Relaxed structures: Li(110) on TaN-ended Ta2N(−12−11) (ε-Fe2N structure)

The metal film is strained to fit the substrate, and the learned potential PET-MAD placed it. DFT then relaxed the substrate's upper half and the film's two nearest planes, with the rest of the film rigid.

The strained film alone (24 Li atoms), relaxed in r2SCAN+rVV10:
24
Lattice="-1.4244 7.0747 0 -7.2167 0 0 0 0 28.5192" pbc="T T F"
Li -5.68 0.682 15.631
Li -1.82 5.393 15.645
Li -3.748 3.035 15.69
Li -1.397 1.36 15.809
Li -6.663 3.728 15.819
Li -4.758 6.058 15.838
Li -3.716 1.058 18.045
Li -1.773 3.417 18.044
Li -7.073 5.784 18.038
Li -6.518 1.928 18.131
Li -2.664 6.65 18.136
Li -4.589 4.283 18.158
Li -6.147 0.287 20.505
Li -1.573 1.466 20.505
Li -4.216 2.645 20.505
Li -6.859 3.824 20.505
Li -2.285 5.003 20.505
Li -4.928 6.182 20.505
Li -3.86 0.876 22.962
Li -6.503 2.055 22.962
Li -1.929 3.235 22.962
Li -4.572 4.414 22.962
Li -7.215 5.593 22.962
Li -2.641 6.772 22.962

The substrate's slab alone (12 N and 24 Ta atoms), relaxed in r2SCAN+rVV10:
36
Lattice="-1.4244 7.0747 0 -7.2167 0 0 0 0 28.5192" pbc="T T F"
N -0.527 0.43 5.5
N -7.477 4.167 6.297
Ta -7.742 6.339 6.347
N -5.561 6.509 6.298
Ta -4.422 1.505 6.499
Ta -2.348 4.039 6.504
Ta -7.279 2.023 6.606
Ta -3.421 6.739 6.606
Ta -5.412 4.431 6.736
N -3.9 3.191 7.623
Ta -2.381 1.95 8.574
Ta -7.63 4.303 8.619
Ta -5.725 6.631 8.619
N -7.47 2.177 8.788
N -3.608 6.893 8.788
Ta -0.046 0.038 8.975
Ta -5.332 2.397 8.974
Ta -3.403 4.754 8.974
N -7.216 5.907 9.959
Ta -7.673 2.344 10.932
Ta -5.75 4.707 10.914
Ta -3.814 7.059 10.931
N -5.531 2.59 11.16
N -3.632 4.91 11.16
Ta -5.364 0.436 11.288
Ta -3.391 2.776 11.314
Ta -1.488 5.171 11.288
N -1.884 1.541 12.314
Ta -0.368 0.3 13.179
Ta -5.741 2.693 13.248
Ta -3.774 5.096 13.248
Ta -3.426 0.716 13.467
Ta -1.379 3.216 13.465
Ta -6.688 5.474 13.455
N -5.505 0.566 13.632
N -1.642 5.284 13.633

The strained film alone (24 Li atoms), relaxed in r2SCAN+rVV10:
24
Lattice="-1.4244 7.0747 0 -7.2167 0 0 0 0 28.5192" pbc="T T F"
Li -6.683 0.452 15.732
Li -2.11 1.631 15.732
Li -4.753 2.81 15.732
Li -7.396 3.989 15.732
Li -2.822 5.169 15.732
Li -5.465 6.348 15.732
Li -4.391 1.039 18.083
Li -7.034 2.218 18.083
Li -2.46 3.397 18.083
Li -5.103 4.577 18.083
Li -7.746 5.756 18.083
Li -3.172 6.935 18.083
Li -6.677 0.448 20.514
Li -2.103 1.627 20.514
Li -4.746 2.806 20.514
Li -7.389 3.985 20.514
Li -2.816 5.164 20.514
Li -5.459 6.343 20.514
Li -4.39 1.037 22.971
Li -7.033 2.216 22.971
Li -2.46 3.395 22.971
Li -5.103 4.575 22.971
Li -7.745 5.754 22.971
Li -3.172 6.933 22.971
